Relaxed point defects in SbMg2Au3O6 (C2/m)

Each is one defect in a periodic cell, named by the atoms that it adds and removes. Nearby atoms may have rearranged, and its site needn't be the most stable one. Unless it was free, the lattice is the bulk crystal's, which may come from another functional.

Au in place of one Mg atom (Au19Mg11O36Sb6, charge -1), loosely relaxed in r2SCAN:
72
Lattice="-7.2049 0 6.162 -5.4014 9.3473 0.0027 -8.9992 0 -6.1537" pbc="T T T"
O -10 1.259 -5.081
O -12.642 6.2 -5.147
Au -12.605 3.161 -3.075
Au -15.268 4.707 -3.098
Au -12.608 6.231 -3.073
Au -15.314 7.799 -3.082
Au -9.898 7.83 -3.082
Au -12.611 9.336 -3.075
Au -9.915 1.464 -3.05
Au -7.119 3.164 -3.049
Au -9.951 4.724 -3.042
O -15.186 1.234 -1.088
O -15.064 4.921 -1.077
O -9.922 1.51 -0.991
O -4.561 1.486 -1.011
O -12.603 3.188 -1.017
O -7.256 3.163 -1.001
O -9.822 4.665 -0.992
O -4.505 4.702 -1.001
O -18.061 6.178 -1.011
O -12.563 6.215 -0.996
O -7.266 6.164 -1.011
O -15.327 7.862 -1.003
O -9.931 7.854 -1.008
O -17.907 9.336 -1.001
O -12.534 9.343 -1.005
O -7.131 9.329 -1.026
Sb -10.788 0 0
Mg -13.484 1.549 -0.001
Mg -8.101 1.555 -0.001
Mg -2.719 1.551 -0.004
Au -16.194 3.136 0.013
Mg -10.792 3.118 0.016
Mg -5.412 3.109 -0.014
Sb -13.427 4.708 0.008
Sb -8.106 4.665 0.002
Sb -2.77 4.702 0.001
Mg -16.203 6.239 0.008
Mg -10.768 6.249 0.005
Mg -5.439 6.214 0.001
Mg -18.912 7.782 0.009
Mg -13.494 7.784 -0.001
Mg -8.103 7.79 0.001
Sb -10.81 9.343 -0.002
Sb -5.402 9.284 -0.006
O -11.638 1.49 1.007
O -6.278 1.503 0.987
O -8.953 3.162 1.004
O -3.597 3.177 1.021
O -6.394 4.645 1.003
O -11.692 4.725 1.007
O -14.341 6.182 1.025
O -8.95 6.172 1.011
O -6.284 7.786 0.998
O -17.061 7.863 1.008
O -11.661 7.853 1.013
O -19.881 9.327 1.027
O -14.461 9.341 1.007
O -9.096 9.335 1.006
O -14.015 3.175 1.103
O -17.348 4.939 1.104
Au -6.287 1.454 3.043
Au -11.704 1.502 3.079
Au -9.086 3.166 3.055
Au -11.703 4.71 3.084
Au -14.413 6.188 3.085
Au -9.004 6.196 3.081
Au -11.706 7.793 3.089
Au -14.401 9.336 3.075
Au -9.003 9.329 3.08
O -9.372 3.174 5.066
O -11.756 7.772 5.157

One Mg vacancy (Au36Mg23O72Sb12, charge -2), relaxed in r2SCAN:
143
Lattice="1.7943 0 12.3157 7.2049 -9.3473 -6.162 7.2049 9.3473 -6.162" pbc="T T T"
Au 13.51 -1.53 -9.264
Au 10.819 -3.145 -9.228
Au 13.506 1.494 -9.235
Au 10.804 3.155 -9.237
O 10.798 -3.167 -7.161
O 13.472 -1.492 -7.177
O 10.878 0.002 -7.169
O 13.471 1.51 -7.159
O 10.771 3.176 -7.16
Sb 7.206 -9.299 -6.163
Sb 9.87 -4.693 -6.167
Mg 7.205 -3.166 -6.163
Mg 12.603 -3.112 -6.172
Mg 9.908 -1.574 -6.166
Sb 7.205 -0.002 -6.162
Sb 12.607 0.005 -6.167
Mg 9.907 1.557 -6.162
Mg 7.205 3.114 -6.163
Sb 9.911 4.677 -6.158
Mg 7.206 6.239 -6.162
O 6.345 -1.485 -5.158
O 11.753 -1.488 -5.154
O 8.937 0.004 -5.157
O 14.335 0.004 -5.163
O 6.343 1.504 -5.156
O 11.742 1.502 -5.156
O 9.043 3.175 -5.155
O 6.23 4.669 -5.163
O 9.046 6.167 -5.15
O 6.355 7.824 -5.167
O 6.246 -7.984 -5.091
O 9.225 -6.184 -5.093
O 6.156 -4.513 -5.087
O 9.053 -3.158 -5.14
Au 9.036 -6.174 -3.081
Au 6.28 -4.65 -3.072
Au 9.007 -3.143 -3.083
Au 6.306 -1.515 -3.086
Au 11.711 -1.52 -3.082
Au 3.607 0 -3.08
Au 9.008 0.002 -3.085
Au 14.402 0.001 -3.088
Au 6.306 1.524 -3.083
Au 11.7 1.522 -3.08
Au 9.004 3.152 -3.082
Au 6.309 4.674 -3.09
Au 11.693 4.683 -3.061
Au 9.004 6.196 -3.079
O 8.955 -6.169 -1.011
O 6.374 -4.676 -0.999
O 11.777 -4.669 -1.024
O 3.561 -3.175 -1.009
O 8.965 -3.169 -1.009
O 6.267 -1.497 -1.011
O 11.667 -1.504 -1.008
O 3.686 -0.002 -1.008
O 9.073 0.001 -1.011
O 14.469 -0.012 -1.032
O 6.269 1.504 -1.01
O 11.654 1.493 -1.009
O 3.581 3.176 -1.031
O 8.969 3.174 -1.008
O 6.387 4.675 -1.017
O 11.755 4.701 -0.997
O 8.963 6.177 -1.005
Mg 8.103 -7.782 -0.004
Mg 5.407 -6.227 0.009
Mg 10.799 -6.227 -0.018
Sb 8.103 -4.67 -0.004
Mg 5.402 -3.115 -0.005
Mg 10.803 -3.114 -0.003
Mg 8.103 -1.556 -0.005
Mg 2.685 -1.547 -0.006
Mg 13.521 -1.547 -0.003
Sb 5.401 0.002 -0.005
Sb 10.805 0.002 -0.004
Mg 2.659 1.584 -0.004
Mg 8.103 1.559 -0.005
Mg 13.547 1.585 -0.005
Mg 5.384 3.127 -0.006
Mg 10.821 3.127 -0.004
Sb 8.103 4.674 -0.005
Mg 8.102 7.796 -0.005
O 7.25 -6.168 1.002
O 4.428 -4.669 1.015
O 9.832 -4.676 0.99
O 7.241 -3.168 1
O 12.645 -3.174 1.001
O 4.538 -1.502 0.999
O 9.939 -1.496 1.002
O 1.737 -0.012 1.022
O 7.132 0.002 1.002
O 12.519 -0.002 0.999
O 4.551 1.494 1
O 9.936 1.506 1.001
O 7.236 3.175 0.999
O 12.626 3.177 1.021
O 4.45 4.701 0.988
O 9.819 4.676 1.008
O 7.242 6.178 0.996
Au 7.169 -6.174 3.072
Au 9.925 -4.649 3.062
Au 7.198 -3.142 3.074
Au 4.494 -1.52 3.073
Au 9.898 -1.515 3.077
Au 1.803 -0.001 3.079
Au 7.196 0.001 3.075
Au 12.597 0 3.071
Au 4.504 1.522 3.071
Au 9.899 1.525 3.074
Au 7.2 3.152 3.072
Au 4.512 4.684 3.053
Au 9.897 4.675 3.08
Au 7.202 6.196 3.07
O 9.959 -7.984 5.083
O 6.981 -6.184 5.084
O 10.049 -4.513 5.077
O 7.152 -3.159 5.131
O 4.453 -1.489 5.145
O 9.86 -1.486 5.15
O 7.269 0.003 5.148
O 4.463 1.502 5.147
O 9.862 1.503 5.147
O 7.162 3.174 5.145
O 7.159 6.166 5.141
O 1.87 0.003 5.154
O 9.975 4.669 5.154
O 9.851 7.823 5.157
Sb 6.295 4.677 6.149
Sb 6.335 -4.692 6.157
Mg 3.602 -3.112 6.163
Mg 6.297 -1.574 6.156
Sb 3.598 0.005 6.158
Mg 6.299 1.558 6.153
O 5.407 -3.167 7.154
O 2.733 -1.491 7.167
O 5.327 0.002 7.159
O 2.735 1.51 7.15
O 5.435 3.177 7.15
Au 5.386 -3.144 9.22
Au 2.7 1.495 9.227
Au 5.4 3.155 9.227
Au 2.694 -1.528 9.254
